Relaxed structures from a DFT study of Y on Ga's site at the I1 stacking fault on (0001) in GaN (P63mc)

They can include metastable forms and reference structures, such as a clean host or a free molecule. Learned potentials proposed many of the starting structures, and made any amorphous part.

A guest at one site (Ga107N108Y), relaxed in r2SCAN:
216
Lattice="9.551 -5.5143 0 0 11.0286 0 -1.5918 0.9191 23.3344" pbc="T T T"
Ga 7.955 -2.754 0.006
Ga 0.002 0.001 -0.001
Ga 3.183 -0.021 0.048
Ga 6.364 0.001 -0.001
Ga 9.546 0.001 0.006
Ga 1.573 2.767 0.048
Ga 4.793 2.767 0.048
Ga 7.962 2.76 0.006
Ga 3.183 5.511 -0.001
Ga 6.372 5.515 0.006
Ga 1.593 8.266 0.006
Ga 4.774 8.266 0.006
N 7.957 -2.756 1.957
N 0.002 0.001 1.955
N 3.183 -0.019 1.991
N 6.365 0.001 1.955
N 1.576 2.766 1.991
N 4.791 2.766 1.991
N 7.961 2.758 1.957
N -0.003 5.515 1.957
N 3.183 5.512 1.955
N 6.369 5.515 1.957
N 1.592 8.269 1.957
N 4.775 8.269 1.957
Ga 6.367 -3.677 2.597
Ga 4.781 -0.926 2.608
Ga 7.957 -0.919 2.597
Ga -0.008 1.836 2.608
Ga 3.183 1.838 2.588
Ga 6.375 1.836 2.608
Ga 1.589 4.603 2.608
Ga 4.778 4.603 2.608
Ga 7.96 4.596 2.597
Ga 0 7.352 2.597
Ga 3.183 7.35 2.597
Ga 1.586 10.103 2.608
N 6.367 -3.676 4.548
N 7.959 -0.92 4.548
N 3.183 1.838 4.547
N 7.959 4.595 4.548
N 0 7.352 4.548
N 3.183 7.352 4.548
N 4.779 -0.921 4.557
N -0.004 1.836 4.556
N 6.371 1.836 4.557
N 1.592 4.599 4.556
N 4.775 4.599 4.556
N 1.588 10.107 4.556
Ga 7.957 -2.757 5.19
Ga 3.183 0.001 5.185
Ga 6.369 -0.002 5.193
Ga 1.592 2.756 5.186
Ga 4.774 2.756 5.185
Ga 7.961 2.758 5.19
Ga -0.002 5.515 5.19
Ga 3.183 5.516 5.193
Ga 6.369 5.515 5.19
Ga 1.591 8.269 5.19
Ga 4.775 8.269 5.19
Ga -0.002 11.027 5.193
N 7.959 -2.757 7.14
N -0.001 0 7.142
N 3.183 0 7.137
N 6.368 -0.001 7.142
N 1.591 2.757 7.138
N 4.775 2.757 7.137
N 7.96 2.757 7.14
N -0.001 5.514 7.14
N 3.183 5.514 7.142
N 6.368 5.514 7.14
N 1.592 8.27 7.14
N 4.775 8.27 7.14
Ga 6.368 -3.676 7.778
Ga 1.592 -0.919 7.776
Ga 4.774 -0.919 7.776
Ga 7.959 -0.92 7.779
Ga 0 1.839 7.778
Ga 3.183 1.838 7.776
Ga 6.366 1.839 7.776
Ga 1.591 4.594 7.778
Ga 4.775 4.594 7.776
Ga 7.96 4.595 7.779
Ga 0 7.351 7.778
Ga 3.183 7.351 7.779
N 6.368 -3.675 9.728
N 1.592 -0.919 9.727
N 4.773 -0.919 9.727
N 7.959 -0.919 9.728
N 0 1.838 9.729
N 3.183 1.838 9.728
N 6.366 1.839 9.727
N 1.591 4.594 9.729
N 4.775 4.595 9.727
N 7.96 4.595 9.728
N -0.001 7.35 9.728
N 3.184 7.351 9.728
Ga 4.775 -2.757 10.361
Ga 7.96 -2.757 10.365
Ga 0.001 0 10.365
Ga 3.182 0 10.364
Ga 6.366 0 10.359
Ga 1.592 2.757 10.367
Ga 4.774 2.758 10.364
Ga 7.959 2.757 10.361
Ga 0 5.512 10.365
Ga 3.184 5.512 10.365
Ga 6.367 5.514 10.36
Ga 1.591 8.271 10.36
N 4.775 -2.757 12.312
N 7.961 -2.756 12.319
N 0.002 0.001 12.318
N 3.181 0.001 12.318
N 6.367 0 12.31
N 1.592 2.757 12.321
N 4.773 2.759 12.318
N 7.959 2.757 12.312
N -0.001 5.511 12.319
N 3.184 5.511 12.318
N 6.367 5.514 12.311
N 1.591 8.271 12.311
Ga 6.366 -1.837 12.952
Ga 1.592 0.922 12.965
Ga 4.776 0.918 12.951
Ga 7.957 0.919 12.952
Ga 0.002 3.674 12.966
Ga 3.181 3.674 12.965
Ga 6.368 3.677 12.952
Ga 1.592 6.435 12.952
Ga 4.777 6.433 12.952
Ga 7.958 6.432 12.952
Ga 0 9.188 12.952
Ga 3.183 9.188 12.952
N 6.364 -1.836 14.901
N 1.591 0.923 14.922
N 4.779 0.917 14.899
N 7.955 0.92 14.901
N 0.003 3.674 14.922
N 3.18 3.674 14.922
N 6.37 3.679 14.901
N 1.592 6.437 14.899
N 4.779 6.434 14.901
N 7.955 6.431 14.899
N 0 9.186 14.901
N 3.182 9.186 14.901
Ga 4.775 -2.757 15.542
Ga 7.949 -2.762 15.535
Ga 3.192 -0.006 15.535
Ga 6.368 -0.001 15.546
Ga 4.785 2.752 15.535
Ga 7.959 2.757 15.542
Ga -0.001 5.525 15.535
Ga 3.184 5.525 15.535
Ga 6.366 5.514 15.546
Ga 1.592 8.272 15.546
Ga -0.009 11.022 15.535
Ga 1.592 2.757 15.58
N 4.775 -2.757 17.49
N 7.936 -2.766 17.479
N 3.203 -0.016 17.479
N 6.368 -0.001 17.499
N 4.798 2.748 17.479
N 7.959 2.757 17.49
N -0.004 5.538 17.479
N 3.187 5.538 17.479
N 6.367 5.514 17.499
N 1.592 8.272 17.499
N -0.019 11.013 17.479
N 1.592 2.757 17.569
Ga 7.959 -4.595 18.138
Ga 6.356 -1.836 18.139
Ga 1.592 0.855 18.103
Ga 4.775 0.919 18.138
Ga 7.952 0.927 18.139
Ga -0.056 3.708 18.103
Ga 3.239 3.708 18.103
Ga 6.378 3.678 18.139
Ga 1.591 6.433 18.138
Ga 4.782 6.441 18.139
Ga -0.004 9.18 18.139
Ga 3.187 9.18 18.139
N 1.592 0.682 20.018
N -0.205 3.794 20.018
N 3.388 3.794 20.018
N 7.974 -4.587 20.097
N 6.321 -1.822 20.091
N 4.76 0.927 20.097
N 7.922 0.951 20.091
N 6.413 3.692 20.091
N 1.592 6.416 20.097
N 4.812 6.465 20.091
N -0.009 9.142 20.091
N 3.192 9.142 20.091
Ga 4.775 -2.757 20.748
Ga 7.895 -2.738 20.733
Ga 3.199 -0.066 20.733
Ga 6.355 0.007 20.735
Y 1.592 2.757 20.68
Ga 4.84 2.776 20.733
Ga 7.959 2.757 20.748
Ga 6.379 5.521 20.735
Ga -0.049 5.56 20.733
Ga 3.232 5.56 20.733
Ga 1.592 8.257 20.735
Ga -0.016 10.963 20.733
N 4.775 -2.757 22.701
N 7.956 -2.754 22.693
N 3.182 -0.005 22.693
N 6.365 0.001 22.692
N 4.778 2.76 22.693
N 7.959 2.757 22.701
N -0.005 5.515 22.693
N 3.188 5.515 22.693
N 6.369 5.515 22.692
N 1.592 8.268 22.692
N 0.001 11.024 22.693
N 1.592 2.757 22.881

A guest at one site (Ga107N108Y), relaxed in r2SCAN:
216
Lattice="9.551 -5.5143 0 0 11.0286 0 -1.5918 0.9191 23.3344" pbc="T T T"
Ga 6.367 0 0.006
Ga 3.183 5.514 0.006
N 4.778 -2.759 1.95
N 7.96 -2.753 1.951
N 3.186 -0.004 1.951
N 6.367 0 1.959
N 1.59 2.761 1.951
N 4.773 2.755 1.95
N 7.954 2.756 1.951
N 0 5.517 1.95
N 3.183 5.514 1.959
N 6.364 5.511 1.951
N 1.596 8.27 1.951
N 0 0 2.139
Ga 6.37 -3.678 2.591
Ga 1.61 -0.93 2.641
Ga 4.779 -0.922 2.598
Ga 7.96 -0.915 2.598
Ga 3.181 1.836 2.591
Ga 6.363 1.836 2.598
Ga 0 1.859 2.641
Ga 1.591 4.6 2.598
Ga 4.772 4.592 2.598
Ga 7.941 4.585 2.641
Ga 0 7.355 2.592
Ga 3.188 7.351 2.598
N 6.369 -3.677 4.547
N 4.777 -0.921 4.55
N 7.959 -0.917 4.549
N 3.182 1.837 4.547
N 6.365 1.837 4.549
N 1.592 4.598 4.549
N 4.773 4.594 4.549
N 0 7.354 4.547
N 3.186 7.351 4.55
N 1.607 -0.928 4.583
N 0 1.856 4.583
N 7.943 4.586 4.583
Ga 4.777 -2.758 5.188
Ga 7.953 -2.751 5.2
Ga 0 0 5.18
Ga 3.192 0.002 5.2
Ga 6.367 0 5.189
Ga 7.956 2.749 5.2
Ga 1.597 2.763 5.2
Ga 4.774 2.756 5.189
Ga 0 5.516 5.189
Ga 3.183 5.514 5.189
Ga 6.359 5.516 5.2
Ga 1.594 8.263 5.2
N 4.775 -2.757 7.14
N 7.955 -2.755 7.148
N 0 0 7.139
N 3.187 0.002 7.149
N 6.367 0 7.14
N 1.595 2.759 7.148
N 4.776 2.757 7.14
N 7.959 2.753 7.148
N 0 5.513 7.14
N 3.184 5.514 7.14
N 6.364 5.516 7.148
N 1.591 8.267 7.149
Ga 6.365 -3.675 7.785
Ga 1.591 -0.919 7.777
Ga 4.777 -0.92 7.782
Ga 7.959 -0.918 7.782
Ga 0 1.837 7.777
Ga 3.186 1.839 7.785
Ga 6.366 1.837 7.782
Ga 1.592 4.597 7.782
Ga 4.774 4.594 7.782
Ga 7.96 4.595 7.777
Ga 0 7.35 7.785
Ga 3.185 7.351 7.782
N 6.367 -3.676 9.734
N 1.591 -0.919 9.73
N 4.776 -0.92 9.732
N 7.959 -0.919 9.732
N 0 1.838 9.73
N 3.184 1.839 9.734
N 6.366 1.837 9.732
N 1.592 4.596 9.732
N 4.775 4.595 9.732
N 7.959 4.595 9.73
N -0.001 7.351 9.734
N 3.185 7.352 9.732
Ga 4.776 -2.758 10.37
Ga 7.96 -2.758 10.367
Ga -0.001 0 10.366
Ga 3.183 0 10.366
Ga 6.367 -0.001 10.368
Ga 1.591 2.757 10.367
Ga 4.776 2.757 10.369
Ga 7.958 2.758 10.367
Ga 0 5.513 10.369
Ga 3.184 5.514 10.368
Ga 6.368 5.514 10.367
Ga 1.591 8.272 10.366
N 4.776 -2.758 12.322
N 7.959 -2.758 12.32
N -0.001 0 12.319
N 3.182 0 12.318
N 6.367 -0.001 12.32
N 1.59 2.756 12.32
N 4.776 2.757 12.32
N 7.959 2.758 12.32
N 0 5.513 12.32
N 3.184 5.515 12.32
N 6.368 5.514 12.32
N 1.591 8.272 12.318
Ga 7.959 -4.596 12.963
Ga 3.183 -1.838 12.957
Ga 6.369 -1.839 12.962
Ga 1.59 0.918 12.961
Ga 4.775 0.919 12.957
Ga 7.959 0.919 12.957
Ga -0.002 3.675 12.962
Ga 3.183 3.676 12.957
Ga 6.367 3.677 12.962
Ga 1.592 6.433 12.957
Ga 4.777 6.432 12.962
Ga 0 9.192 12.961
N 7.959 -4.596 14.915
N 3.183 -1.838 14.905
N 6.37 -1.839 14.913
N 1.589 0.917 14.912
N 4.775 0.919 14.907
N 7.959 0.919 14.905
N -0.003 3.675 14.913
N 3.183 3.676 14.905
N 6.367 3.679 14.913
N 1.592 6.433 14.907
N 4.777 6.431 14.913
N 0 9.193 14.912
Ga 4.774 -2.757 15.543
Ga 3.185 -0.002 15.544
Ga 6.368 0.002 15.544
Ga 1.593 2.757 15.543
Ga 4.773 2.756 15.544
Ga 7.959 2.755 15.543
Ga -0.001 5.516 15.544
Ga 3.182 5.512 15.544
Ga 1.593 8.271 15.544
Ga 7.959 -2.761 15.557
Ga -0.003 0.001 15.557
Ga 6.37 5.516 15.557
N 4.771 -2.755 17.491
N 7.959 -2.761 17.514
N -0.004 0.002 17.514
N 3.187 -0.003 17.493
N 6.368 0.004 17.493
N 1.595 2.759 17.491
N 4.771 2.756 17.493
N 7.959 2.752 17.491
N -0.001 5.518 17.493
N 3.18 5.511 17.493
N 6.37 5.516 17.514
N 1.596 8.27 17.493
Ga 3.183 -1.838 18.138
Ga 6.358 -1.832 18.127
Ga 1.601 0.923 18.127
Ga 4.775 0.919 18.134
Ga 7.959 0.918 18.138
Ga 0.008 3.682 18.127
Ga 3.184 3.676 18.138
Ga 6.366 3.665 18.127
Ga 1.592 6.433 18.134
Ga 4.766 6.438 18.127
Ga 0.001 9.18 18.127
Ga 7.959 -4.596 18.172
N 3.183 -1.838 20.091
N 6.348 -1.823 20.071
N 1.615 0.927 20.071
N 4.775 0.919 20.082
N 7.959 0.918 20.091
N 0.019 3.692 20.071
N 3.184 3.676 20.091
N 6.363 3.651 20.071
N 1.591 6.433 20.082
N 4.752 6.442 20.071
N 0.004 9.166 20.071
N 7.959 -4.596 20.161
Ga 4.775 -2.758 20.73
Ga 7.959 -2.693 20.695
Ga 0.055 -0.032 20.695
Ga 3.194 -0.002 20.731
Ga 6.363 0.01 20.731
Ga 4.768 2.749 20.731
Ga 1.591 2.757 20.73
Ga 7.959 2.757 20.73
Ga 0.003 5.525 20.731
Ga 3.172 5.512 20.731
Ga 6.312 5.482 20.695
Ga 1.599 8.263 20.731
N 7.959 -2.521 22.61
N 0.204 -0.118 22.61
N 6.162 5.396 22.61
N 4.79 -2.766 22.689
N 3.23 -0.017 22.684
N 6.358 0.048 22.684
N 1.577 2.748 22.689
N 4.738 2.725 22.684
N 7.959 2.774 22.689
N 3.137 5.498 22.684
N 0.009 5.562 22.684
N 1.629 8.239 22.684
Y 7.959 -4.595 23.272
Ga 3.195 -1.845 23.328
Ga 6.351 -1.773 23.325
Ga 1.656 0.9 23.325
Ga 6.318 3.63 23.325
Ga 0.015 3.741 23.325
Ga 3.172 3.669 23.328
Ga -1.592 6.447 23.328
Ga 4.711 6.414 23.325
Ga 0.048 9.144 23.325
